Relaxed structures: amorphous Si83Mg17 oxide

A learned potential made each cell by melting and quenching, and DFT then relaxed it at 0 K.

A cell of the glass, with its volume free (Mg6O64Si29), relaxed in r2SCAN+rVV10:
99
Lattice="11.2342 0 0 0 11.2342 0 0 0 11.2342" pbc="T T T"
Si 8.031 6.294 0.13
O 8.866 10.728 0.132
O 2.321 8.458 0.193
O 10.959 9.21 0.174
Mg 4.88 5.397 0.552
O 7.943 7.872 0.563
O 4.954 8.352 0.6
O 3.042 4.571 0.734
Si 10.113 10.282 1.115
Si 5.868 2.629 1.215
O 8.951 5.59 1.307
O 4.449 10.74 1.408
O 4.398 2.021 1.481
O 11.003 0.192 1.646
O 5.789 4.147 1.928
Si 5.106 9.344 1.865
O 6.986 1.808 2.036
O 1.166 2.968 1.983
Si 2.148 4.191 2.061
Si 8.008 8.516 2.059
O 1.307 5.619 2.333
O 6.655 9.389 2.304
O 9.335 9.398 2.257
Si 4.055 0.722 2.431
Mg 0.796 1.268 2.774
Si 8.828 5.843 2.903
O 8.061 7.271 3.117
O 4.182 8.756 3.051
O 2.678 0.65 3.195
O 3.13 4.085 3.401
Si 6.316 4.352 3.504
O 7.879 4.691 3.532
O 5.232 0.605 3.599
Si 6.569 1.504 3.576
O 10.223 5.778 3.665
Si 0.591 5.955 3.74
O 0.858 7.529 4.091
O 6.109 2.936 4.242
O 5.541 5.583 4.206
O 7.868 0.896 4.27
O 0.332 0.701 4.646
Si 3.893 8.853 4.618
Si 2.489 3.968 4.927
O 1.161 4.958 4.888
O 2.42 9.523 4.964
O 3.775 7.328 5.133
Mg 2.332 0.693 5.24
Si 1.055 8.595 5.266
O 5.112 9.624 5.338
Si 4.541 5.952 5.414
O 2.324 2.542 5.522
O 11.022 9.541 5.532
Si 10.876 11.148 5.835
Si 7.999 1.008 5.877
O 3.577 4.79 5.866
O 9.322 0.19 6.283
O 8.145 2.578 6.262
O 6.566 0.451 6.413
O 1.409 7.809 6.629
Si 5.34 10.63 6.61
O 5.385 6.298 6.803
O 7.702 7.91 6.838
O 7.739 5.181 6.971
O 3.881 11.18 6.992
O 0.595 0.234 7.147
Si 6.949 6.526 7.282
Si 8.184 3.68 7.425
O 5.91 9.681 7.815
O 9.678 3.764 8.023
Si 1.143 7.233 8.084
Si 7.124 8.714 8.19
O 10.926 6.504 8.281
O 2.327 6.237 8.534
Mg 4.265 6.877 8.523
O 7.153 3.228 8.59
Mg 3.081 10.374 8.597
O 6.497 7.236 8.749
Si 0.403 0.491 8.773
O 0.179 2.081 9.091
O 1.058 8.556 9.088
O 8.179 9.436 9.122
O 10.188 11.059 9.116
O 3.911 8.745 9.298
Si 10.34 3.202 9.405
O 7.665 0.778 9.459
O 1.685 11.199 9.515
Si 10.581 6.01 9.787
Si 8.75 10.821 9.777
Si 7.558 2.343 9.889
O 11.15 4.487 10.033
O 9.024 6.211 10.045
O 9.068 2.787 10.353
Mg 2.135 5.453 10.461
O 3.915 6.496 10.48
Si 0.867 8.394 10.71
O 0.445 6.763 10.783
Si 3.77 8.099 10.77
O 6.345 2.646 10.923
O 6.636 5.628 11.113

A cell of the glass, with its volume free (Mg6O64Si29), relaxed in r2SCAN+rVV10:
99
Lattice="11.2078 0 0 0 11.2078 0 0 0 11.2078" pbc="T T T"
Si 10.862 1.815 0.002
O 7.859 7.763 0.016
Si 7.237 4.367 0.059
O 2.847 5.384 0.192
O 3.377 9.25 0.326
Si 4.98 9.463 0.405
O 11.159 5.572 0.525
Si 2.066 10.128 0.65
O 6.473 5.602 0.8
O 2.573 0.457 0.869
O 5.463 7.994 0.857
O 7.271 3.178 1.175
Si 6.815 7.166 1.153
O 5.412 10.552 1.518
O 10.728 1.413 1.554
O 1.254 9.56 1.941
Mg 3.074 5.494 2.128
Mg 0.036 5.627 2.456
Si 7.539 3.004 2.73
O 7.377 7.48 2.655
O 2.66 7.431 2.818
O 4.778 5.609 2.889
O 9.125 2.903 2.984
O 1.602 4.523 2.991
Si 10.244 1.685 3.076
Si 1.286 8.418 3.065
Si 5.371 10.507 3.123
O 0.034 7.455 3.268
O 6.759 1.812 3.455
O 9.487 0.322 3.574
O 7.105 4.337 3.586
O 4.569 9.184 3.567
O 4.527 0.575 3.667
O 6.872 10.492 3.699
O 0.255 2.326 3.909
Si 5.485 4.692 3.93
O 4.727 3.253 4.107
Si 3.4 8.253 4.106
O 10.695 4.876 4.238
Si 7.806 7.717 4.243
Si 5.359 1.79 4.32
Si 0.829 3.851 4.294
O 1.975 9.02 4.437
Si 8.335 10.686 4.4
O 8.732 9.081 4.469
O 8.676 6.464 4.74
Mg 8.847 4.445 4.818
Mg 10.581 6.742 5.046
O 6.491 7.859 5.223
O 3.889 7.378 5.338
O 5.64 5.388 5.367
O 1.529 3.918 5.704
O 8.186 0.266 5.804
O 9.068 2.833 5.822
Si 5.35 6.891 5.847
O 5.605 1.467 5.871
Si 8.682 1.577 6.698
O 10.862 6.662 6.898
O 3.546 0.318 7.038
Si 5.044 0.848 7.263
Mg 1.515 3.434 7.526
O 5.216 6.788 7.457
O 6.283 4.35 7.65
O 9.767 0.883 7.709
O 5.944 10.801 7.74
O 1.338 1.584 7.813
O 7.593 2.064 7.823
Si 2.294 0.374 8.087
O 1.643 10.056 8.126
O 5.119 2.06 8.37
Si 10.614 6.753 8.427
Si 6.469 2.971 8.484
Si 5.684 5.617 8.466
O 7.109 8.653 8.721
O 10.32 9.788 8.847
Si 9.542 0.003 9.036
O 9.231 7.291 8.989
Si 6.644 10.157 9.033
O 2.114 4.439 9.138
O 0.632 7.677 9.189
Si 0.635 9.368 9.178
O 10.774 5.309 9.26
O 6.866 6.202 9.379
O 7.984 10.969 9.421
O 4.591 5.041 9.487
O 3.001 0.563 9.572
Si 7.785 7.5 9.615
O 6.776 3.465 10.004
Si 3.32 4.355 10.224
O 5.579 10.05 10.243
O 10.189 0.667 10.343
Mg 1.339 5.987 10.287
Si 10.175 4.785 10.723
O 1.019 9.857 10.663
Si 2.654 1.522 10.819
O 1.164 2.121 10.782
O 3.611 2.851 10.85
O 10.129 3.197 10.851
O 8.643 5.13 10.976
